Relaxed structures from a DFT study of interstitial La at the 30° Shockley partial in Si (Fd-3m)

They can include metastable forms and reference structures, such as a clean host or a free molecule. Learned potentials proposed many of the starting structures, and made any amorphous part.

The defect in the perfect supercell (LaSi576, net moment 1 μB), relaxed in r2SCAN:
577
Lattice="20.0042 -18.8602 0 20.0042 18.8602 0 0 0 15.3993" pbc="T T T"
Si 8.892 -6.284 -0.001
Si 8.89 -3.927 -0.001
Si 35.556 -3.935 0.006
Si 4.445 -3.14 0
Si 4.445 -0.783 -0.001
Si 11.113 -0.784 -0.001
Si 37.785 -0.786 -0.001
Si 0 0.001 -0.001
Si 6.668 0.002 -0.001
Si 13.335 0.001 -0.001
Si 13.336 2.358 0
Si 20.004 2.356 0.001
Si 8.891 3.145 -0.001
Si 15.562 3.137 0
Si 8.892 5.503 -0.001
Si 15.564 5.491 0.01
Si 22.228 5.502 0.003
Si 11.117 6.289 0.003
Si 17.785 6.28 0.008
Si 24.45 6.29 -0.001
Si 17.796 8.635 0.021
Si 24.452 8.647 0.002
Si 11.118 8.654 0.006
Si 20.013 9.431 0.009
Si 26.674 9.435 0
Si 20.016 11.788 0.01
Si 26.675 11.792 0
Si 22.235 12.575 0.001
Si 22.227 14.932 0.001
Si 17.781 15.714 0.003
Si 13.382 9.302 0.081
Si 15.698 12.574 0.082
Si 14.117 11.236 1.357
Si 18.892 -15.717 1.923
Si 18.892 -13.36 1.922
Si 25.563 -13.356 1.923
Si 14.446 -12.573 1.922
Si 21.115 -12.574 1.922
Si 14.446 -10.216 1.922
Si 21.115 -10.217 1.92
Si 27.786 -10.214 1.922
Si 10.002 -9.427 1.923
Si 16.668 -9.43 1.922
Si 23.337 -9.429 1.919
Si 10.002 -7.07 1.923
Si 16.665 -7.073 1.921
Si 23.332 -7.072 1.917
Si 30.012 -7.078 1.909
Si 12.223 -6.285 1.922
Si 18.886 -6.288 1.92
Si 25.554 -6.284 1.913
Si 5.556 -3.926 1.924
Si 12.223 -3.928 1.923
Si 18.889 -3.931 1.921
Si 25.556 -3.927 1.912
Si 32.236 -3.932 1.908
Si 7.779 -3.142 1.924
Si 14.445 -3.143 1.922
Si 21.11 -3.143 1.918
Si 27.778 -3.14 1.908
Si 34.458 -3.147 1.934
Si 1.115 -0.781 1.925
Si 7.778 -0.785 1.924
Si 14.446 -0.786 1.923
Si 21.113 -0.786 1.921
Si 27.779 -0.782 1.912
Si 34.451 -0.788 1.922
Si 3.337 0.005 1.924
Si 10 -0.001 1.924
Si 16.67 -0.004 1.923
Si 23.334 0.002 1.917
Si 30.001 0.006 1.913
Si 36.674 -0.002 1.924
Si 3.336 2.361 1.923
Si 10 2.355 1.925
Si 16.672 2.352 1.927
Si 23.336 2.359 1.922
Si 30.003 2.363 1.917
Si 36.673 2.356 1.923
Si 5.558 3.147 1.923
Si 12.222 3.139 1.926
Si 18.894 3.14 1.927
Si 25.558 3.148 1.919
Si 32.227 3.144 1.92
Si 12.229 5.493 1.931
Si 18.897 5.496 1.933
Si 25.56 5.505 1.924
Si 32.228 5.502 1.921
Si 7.782 6.289 1.924
Si 21.117 6.287 1.929
Si 27.781 6.294 1.922
Si 21.122 8.644 1.934
Si 27.783 8.65 1.924
Si 10.008 9.426 1.934
Si 23.343 9.433 1.928
Si 23.345 11.79 1.928
Si 25.565 12.577 1.925
Si 18.902 14.931 1.931
Si 21.12 15.723 1.926
Si 14.47 6.217 1.965
Si 14.498 8.572 2.013
Si 16.708 9.404 1.964
Si 16.757 11.765 2.014
Si 18.968 12.577 1.965
Si 32.222 -6.281 2.062
Si 20.004 -16.501 3.848
Si 22.227 -15.715 3.848
Si 15.557 -13.359 3.847
Si 22.227 -13.358 3.847
Si 17.78 -12.574 3.847
Si 24.449 -12.572 3.847
Si 11.113 -10.214 3.847
Si 17.779 -10.216 3.846
Si 24.449 -10.215 3.845
Si 13.335 -9.429 3.847
Si 20.002 -9.431 3.845
Si 26.672 -9.428 3.845
Si 13.332 -7.072 3.847
Si 19.996 -7.074 3.843
Si 26.665 -7.071 3.837
Si 8.893 -6.284 3.849
Si 15.553 -6.286 3.845
Si 22.217 -6.286 3.839
Si 28.89 -6.284 3.831
Si 8.89 -3.927 3.849
Si 15.555 -3.929 3.847
Si 22.221 -3.929 3.841
Si 28.892 -3.927 3.83
Si 11.112 -3.143 3.849
Si 17.777 -3.145 3.845
Si 24.443 -3.141 3.837
Si 31.114 -3.139 3.83
Si 4.447 -0.783 3.85
Si 11.112 -0.786 3.849
Si 17.78 -0.789 3.848
Si 24.445 -0.783 3.841
Si 31.114 -0.779 3.837
Si 37.788 -0.785 3.849
Si 0.002 0.002 3.849
Si 6.669 0.002 3.849
Si 13.335 -0.002 3.85
Si 20.001 -0.001 3.846
Si 26.667 0.005 3.837
Si 33.338 0.001 3.845
Si 6.668 2.359 3.849
Si 26.669 2.362 3.842
Si 33.339 2.359 3.845
Si 8.891 3.143 3.85
Si 22.225 3.145 3.847
Si 35.562 3.144 3.847
Si 28.89 3.153 3.84
Si 8.892 5.5 3.85
Si 28.892 5.509 3.845
Si 24.449 6.291 3.849
Si 31.116 6.29 3.846
Si 26.673 9.437 3.849
Si 35.575 -3.931 3.864
Si 4.448 -3.14 3.851
Si 13.337 2.354 3.852
Si 20.004 2.356 3.852
Si 15.569 3.112 3.867
Si 15.579 5.457 3.882
Si 22.228 5.502 3.853
Si 11.117 6.28 3.853
Si 17.792 6.268 3.868
Si 11.12 8.635 3.864
Si 17.812 8.623 3.882
Si 24.453 8.648 3.853
Si 13.348 9.4 3.9
Si 20.026 9.428 3.868
Si 13.374 11.762 3.931
Si 20.053 11.785 3.883
Si 26.675 11.793 3.85
Si 15.592 12.574 3.9
Si 22.26 12.576 3.868
Si 22.231 14.933 3.853
Si 17.79 15.718 3.853
Si 18.892 -15.716 5.772
Si 18.891 -13.359 5.772
Si 25.561 -13.358 5.772
Si 14.446 -12.572 5.771
Si 21.114 -12.574 5.771
Si 14.446 -10.215 5.771
Si 21.112 -10.217 5.769
Si 27.782 -10.214 5.772
Si 10.003 -9.427 5.773
Si 16.668 -9.43 5.771
Si 23.334 -9.429 5.768
Si 30.004 -9.427 5.775
Si 10.003 -7.07 5.774
Si 16.662 -7.073 5.769
Si 23.325 -7.072 5.762
Si 30.002 -7.071 5.755
Si 12.224 -6.286 5.773
Si 18.881 -6.288 5.765
Si 25.544 -6.283 5.756
Si 32.22 -6.279 5.8
Si 5.559 -3.926 5.777
Si 12.223 -3.929 5.774
Si 18.886 -3.931 5.768
Si 25.553 -3.926 5.76
Si 32.226 -3.925 5.755
Si 7.781 -3.141 5.775
Si 14.445 -3.144 5.773
Si 21.107 -3.143 5.764
Si 27.776 -3.138 5.755
Si 34.449 -3.141 5.775
Si 1.113 -0.784 5.775
Si 7.78 -0.784 5.774
Si 14.447 -0.788 5.775
Si 21.111 -0.786 5.77
Si 27.778 -0.78 5.76
Si 34.449 -0.784 5.771
Si 3.335 0.002 5.774
Si 10.002 0.001 5.774
Si 16.673 -0.014 5.78
Si 23.332 0.004 5.765
Si 29.997 0.015 5.756
Si 36.673 0.001 5.773
Si 16.678 2.337 5.789
Si 3.334 2.359 5.773
Si 10.002 2.358 5.775
Si 23.335 2.361 5.771
Si 30 2.37 5.763
Si 36.673 2.358 5.772
Si 5.556 3.145 5.773
Si 12.226 3.14 5.777
Si 18.896 3.135 5.782
Si 32.226 3.147 5.768
Si 25.556 3.151 5.766
Si 12.229 5.496 5.779
Si 18.902 5.491 5.79
Si 25.56 5.507 5.772
Si 32.227 5.504 5.77
Si 7.779 6.288 5.773
Si 14.458 6.264 5.79
Si 21.122 6.284 5.783
Si 27.78 6.299 5.767
Si 14.459 8.617 5.814
Si 21.129 8.641 5.79
Si 27.783 8.653 5.772
Si 16.678 9.425 5.793
Si 23.349 9.432 5.783
Si 16.7 11.787 5.815
Si 23.361 11.789 5.79
Si 18.918 12.573 5.791
Si 25.576 12.577 5.783
Si 18.9 14.93 5.779
Si 21.12 15.719 5.777
Si 20.003 -16.502 7.698
Si 22.225 -15.716 7.698
Si 15.557 -13.358 7.696
Si 22.225 -13.359 7.697
Si 17.779 -12.573 7.696
Si 24.447 -12.573 7.696
Si 11.114 -10.213 7.697
Si 17.779 -10.216 7.696
Si 24.443 -10.216 7.693
Si 13.336 -9.428 7.697
Si 20 -9.431 7.694
Si 26.663 -9.427 7.692
Si 13.335 -7.071 7.698
Si 19.987 -7.074 7.688
Si 26.645 -7.07 7.681
Si 8.898 -6.284 7.702
Si 15.556 -6.287 7.697
Si 22.202 -6.286 7.681
Si 28.864 -6.284 7.657
Si 8.891 -3.927 7.7
Si 15.556 -3.93 7.698
Si 22.215 -3.929 7.687
Si 28.885 -3.922 7.678
Si 35.564 -3.93 7.696
Si 4.447 -3.141 7.701
Si 11.113 -3.142 7.699
Si 17.78 -3.15 7.698
Si 24.434 -3.138 7.68
Si 31.105 -3.114 7.656
Si 4.446 -0.784 7.7
Si 11.113 -0.785 7.7
Si 17.783 -0.795 7.703
Si 24.442 -0.781 7.688
Si 31.106 -0.761 7.68
Si 37.785 -0.785 7.698
Si -0.001 0.001 7.699
Si 6.668 0.002 7.699
Si 13.336 -0.001 7.7
Si 20.004 -0.004 7.699
Si 26.662 0.012 7.68
Si 33.334 0.008 7.692
Si 6.668 2.359 7.698
Si 13.338 2.356 7.703
Si 20.007 2.353 7.705
Si 26.667 2.369 7.689
Si 33.337 2.364 7.694
Si 8.89 3.145 7.699
Si 15.563 3.133 7.708
Si 22.228 3.143 7.7
Si 35.561 3.146 7.696
Si 28.885 3.167 7.681
Si 8.891 5.502 7.698
Si 15.566 5.489 7.715
Si 22.231 5.5 7.705
Si 28.89 5.518 7.69
Si 11.115 6.287 7.699
Si 17.786 6.283 7.711
Si 24.453 6.289 7.701
Si 31.117 6.291 7.696
Si 11.115 8.644 7.697
Si 17.787 8.642 7.716
Si 24.456 8.646 7.706
Si 13.338 9.429 7.716
Si 20.01 9.429 7.711
Si 26.677 9.434 7.702
Si 13.344 11.783 7.676
Si 20.019 11.787 7.715
Si 26.682 11.791 7.706
Si 15.561 12.574 7.716
Si 22.239 12.575 7.709
Si 22.23 14.932 7.703
Si 17.782 15.717 7.699
Si 32.19 -6.259 9.547
Si 18.891 -15.716 9.622
Si 18.891 -13.359 9.622
Si 25.558 -13.359 9.621
Si 14.447 -12.571 9.622
Si 21.113 -12.574 9.621
Si 14.447 -10.214 9.622
Si 21.111 -10.218 9.62
Si 27.774 -10.215 9.618
Si 10.005 -9.428 9.624
Si 16.669 -9.43 9.622
Si 23.332 -9.43 9.618
Si 29.993 -9.426 9.608
Si 10.007 -7.071 9.626
Si 16.667 -7.073 9.622
Si 23.303 -7.073 9.603
Si 29.973 -7.071 9.572
Si 12.227 -6.285 9.624
Si 18.889 -6.29 9.62
Si 25.509 -6.281 9.588
Si 5.558 -3.926 9.626
Si 12.224 -3.928 9.624
Si 18.89 -3.934 9.622
Si 25.538 -3.925 9.602
Si 32.217 -3.897 9.571
Si 7.78 -3.141 9.625
Si 14.446 -3.143 9.623
Si 21.111 -3.145 9.618
Si 27.751 -3.121 9.588
Si 34.444 -3.131 9.607
Si 1.11 -0.785 9.624
Si 7.779 -0.783 9.624
Si 14.447 -0.786 9.625
Si 21.114 -0.788 9.622
Si 27.771 -0.765 9.603
Si 34.447 -0.776 9.618
Si 3.333 0.001 9.624
Si 10.002 0.002 9.624
Si 16.671 -0.006 9.626
Si 23.335 0.001 9.618
Si 29.983 0.047 9.587
Si 36.672 0.003 9.621
Si 3.332 2.358 9.623
Si 10.002 2.36 9.624
Si 16.673 2.351 9.631
Si 23.338 2.358 9.623
Si 29.994 2.392 9.603
Si 36.673 2.36 9.621
Si 5.555 3.144 9.623
Si 12.225 3.145 9.626
Si 18.894 3.141 9.628
Si 25.56 3.147 9.619
Si 32.226 3.15 9.619
Si 12.226 5.503 9.626
Si 18.896 5.499 9.633
Si 25.562 5.504 9.624
Si 32.229 5.506 9.621
Si 7.776 6.288 9.621
Si 14.45 6.283 9.634
Si 21.119 6.286 9.63
Si 27.784 6.292 9.623
Si 14.449 8.643 9.641
Si 21.12 8.644 9.634
Si 27.787 8.648 9.626
Si 16.671 9.431 9.641
Si 23.342 9.432 9.63
Si 16.673 11.788 9.641
Si 23.347 11.789 9.632
Si 18.898 12.574 9.634
Si 25.567 12.577 9.628
Si 18.892 14.931 9.626
Si 21.115 15.718 9.626
Si 13.341 11.785 11.42
Si 20.001 -16.504 11.547
Si 22.224 -15.718 11.548
Si 15.559 -13.355 11.547
Si 22.223 -13.362 11.547
Si 17.782 -12.572 11.547
Si 24.444 -12.576 11.546
Si 11.115 -10.214 11.549
Si 17.781 -10.215 11.547
Si 24.443 -10.22 11.544
Si 13.337 -9.429 11.548
Si 20.003 -9.431 11.546
Si 26.661 -9.428 11.54
Si 13.336 -7.072 11.549
Si 19.999 -7.074 11.546
Si 26.595 -7.074 11.506
Si 8.895 -6.284 11.549
Si 15.557 -6.287 11.547
Si 22.219 -6.287 11.543
Si 28.805 -6.262 11.456
Si 8.891 -3.927 11.549
Si 15.557 -3.93 11.548
Si 22.221 -3.93 11.543
Si 28.855 -3.902 11.506
Si 35.556 -3.923 11.537
Si 11.113 -3.141 11.548
Si 17.78 -3.147 11.546
Si 24.441 -3.141 11.537
Si 31.063 -3.066 11.454
Si 4.445 -0.784 11.549
Si 11.113 -0.784 11.549
Si 17.782 -0.791 11.549
Si 24.446 -0.784 11.542
Si 37.782 -0.786 11.547
Si 31.093 -0.712 11.505
Si 6.668 0.003 11.549
Si 13.336 0.001 11.549
Si 20.003 -0.002 11.547
Si 26.667 0.007 11.537
Si 33.334 0.01 11.54
Si 6.668 2.36 11.548
Si 26.67 2.363 11.544
Si 33.342 2.365 11.545
Si 8.89 3.147 11.548
Si 22.227 3.144 11.549
Si 35.563 3.149 11.546
Si 28.891 3.151 11.544
Si 8.889 5.505 11.547
Si 28.894 5.507 11.548
Si 11.113 6.291 11.549
Si 24.451 6.289 11.55
Si 31.117 6.289 11.547
Si 11.105 8.65 11.537
Si 17.778 15.717 11.549
Si 20.001 18.859 11.548
Si 4.445 -3.141 11.55
Si 13.336 2.359 11.551
Si 20.006 2.355 11.551
Si 15.561 3.14 11.553
Si 15.562 5.497 11.558
Si 22.229 5.501 11.553
Si 17.784 6.285 11.558
Si 17.785 8.643 11.562
Si 24.453 8.646 11.553
Si 13.327 9.435 11.563
Si 20.008 9.43 11.559
Si 26.675 9.434 11.55
Si 20.01 11.787 11.558
Si 26.678 11.791 11.551
Si 15.552 12.581 11.563
Si 22.232 12.575 11.554
Si 22.226 14.932 11.552
Si 31.442 -5.731 12.115
Si 29.863 -7.071 13.389
Si 32.179 -3.793 13.386
Si 27.768 -3.133 13.449
Si 18.891 -15.717 13.473
Si 18.892 -13.359 13.472
Si 25.56 -13.358 13.472
Si 14.447 -12.573 13.472
Si 21.114 -12.574 13.472
Si 14.447 -10.216 13.473
Si 21.114 -10.217 13.471
Si 27.782 -10.211 13.468
Si 10.003 -9.428 13.473
Si 16.669 -9.43 13.472
Si 23.337 -9.429 13.47
Si 10.004 -7.071 13.474
Si 16.667 -7.073 13.472
Si 23.328 -7.072 13.47
Si 12.225 -6.285 13.473
Si 18.888 -6.289 13.471
Si 25.547 -6.285 13.461
Si 5.557 -3.926 13.475
Si 12.224 -3.928 13.473
Si 18.89 -3.932 13.471
Si 25.55 -3.928 13.462
Si 34.445 -3.15 13.465
Si 7.78 -3.14 13.473
Si 14.446 -3.143 13.472
Si 21.111 -3.144 13.468
Si 1.109 -0.786 13.473
Si 7.78 -0.783 13.473
Si 14.447 -0.786 13.473
Si 21.114 -0.787 13.471
Si 27.778 -0.777 13.462
Si 34.446 -0.786 13.468
Si 3.332 0.001 13.473
Si 10.002 0.003 13.473
Si 16.671 -0.005 13.473
Si 23.335 0.001 13.468
Si 29.999 0.012 13.461
Si 36.672 0 13.472
Si 3.333 2.358 13.473
Si 10.003 2.361 13.473
Si 16.672 2.351 13.476
Si 23.337 2.359 13.473
Si 30.002 2.366 13.471
Si 36.672 2.358 13.472
Si 5.556 3.145 13.473
Si 12.225 3.148 13.475
Si 18.894 3.141 13.476
Si 25.559 3.147 13.47
Si 32.227 3.145 13.47
Si 12.226 5.508 13.475
Si 18.895 5.498 13.481
Si 25.561 5.504 13.474
Si 32.228 5.502 13.472
Si 7.779 6.289 13.472
Si 14.451 6.285 13.483
Si 21.117 6.287 13.478
Si 27.783 6.292 13.472
Si 14.455 8.649 13.489
Si 21.12 8.645 13.481
Si 27.785 8.649 13.474
Si 10.007 9.438 13.465
Si 16.68 9.424 13.494
Si 23.342 9.433 13.477
Si 16.669 11.78 13.49
Si 23.346 11.79 13.477
Si 18.896 12.572 13.484
Si 25.566 12.577 13.474
Si 18.888 14.929 13.475
Si 21.113 15.717 13.476
La 32.779 -6.668 14.441
Si 20.004 -16.502 15.397
Si 22.227 -15.715 15.398
Si 15.557 -13.36 15.397
Si 22.227 -13.358 15.397
Si 17.78 -12.574 15.397
Si 24.45 -12.571 15.397
Si 11.113 -10.214 15.398
Si 17.78 -10.217 15.396
Si 24.451 -10.214 15.394
Si 13.335 -9.429 15.397
Si 20.002 -9.431 15.396
Si 26.676 -9.426 15.395
Si 13.334 -7.072 15.397
Si 19.997 -7.074 15.396
Si 26.667 -7.069 15.387
Si 15.556 -6.287 15.396
Si 22.217 -6.287 15.394
Si 28.894 -6.277 15.381
Si 15.556 -3.929 15.397
Si 22.221 -3.93 15.393
Si 28.883 -3.921 15.376
Si 11.112 -3.142 15.397
Si 17.779 -3.146 15.396
Si 24.443 -3.142 15.388
Si 31.108 -3.146 15.38
Si 17.781 -0.789 15.397
Si 24.446 -0.784 15.392
Si 31.113 -0.782 15.387
Si 20.003 -0.001 15.396
Si 26.668 0.005 15.389
Si 33.338 -0.004 15.395
Si 6.668 2.36 15.398
Si 26.67 2.362 15.394
Si 33.338 2.356 15.395
Si 22.226 3.144 15.397
Si 35.561 3.142 15.397
Si 28.891 3.152 15.394
Si 28.893 5.508 15.397
Si 31.117 6.289 15.396
